Crystal record: In3TeS2 (P-3m1)

This crystal was modelled from Bi3TeS2 (P-3m1; itself a constructed crystal) by replacing Bi by In.

How was it computed?
We optimised the atoms and lattice with plane-wave r2SCAN+D3(BJ) in VASP, keeping the symmetry. For comparison we relaxed it with rev-vdW-DF2 (VASP).

Computing times, on virtual CPUs of a shared AMD EPYC server
Method | k-points | One run
r2SCAN+D3(BJ) (VASP) | 9×9×2 | not given
r2SCAN+D3(BJ) (GPAW) | 9×9×2 | 5.1 min on 8 CPUs
rev-vdW-DF2 (VASP) | 9×9×2 | not given
HSE06+D3(BJ) (VASP) | 8×8×2 | not given
One run is the wall time to compute the 12-atom cell from scratch, at fixed geometry with those k-points, plus any analysis of its bands, orbitals and charges, which differs between methods. HSE06+D3(BJ) (VASP) takes its exact exchange from every second k-point along each axis.

The formation energy's elemental references include the S8 molecule. The density of states is a broadened average over interpolated bands, and can be 20% or more from the value at the Fermi level itself.

Where are the atoms?
The crystal is trigonal (P-3m1). Its primitive cell in fractional coordinates:
a, b, c = 4.01, 4.01, 21.542 Å; α, β, γ = 90°, 90°, 120°
S 0.3333 0.6667 0.0668
S 0.6667 0.3333 0.9332
S 0.3333 0.6667 0.7982
S 0.6667 0.3333 0.2018
Te 0 0 0.3665
Te 0 0 0.6335
In 0 0 0.1178
In 0 0 0.8822
In 0.3333 0.6667 0.2717
In 0.6667 0.3333 0.7283
In 0.3333 0.6667 0.5466
In 0.6667 0.3333 0.4534

What does the calculation predict?
Property | r2SCAN+D3(BJ) | rev-vdW-DF2
Formation energy (eV/atom) | −0.526 | −0.423
Volume per atom (Å³) | 25.00 | 25.51
Density of states within 0.4 eV of E_F (states/eV per atom) | 0.24 | 0.28

It has no band gap in r2SCAN+D3(BJ), and the states at the Fermi level are mainly In s and S p. It has none in HSE06+D3(BJ) either.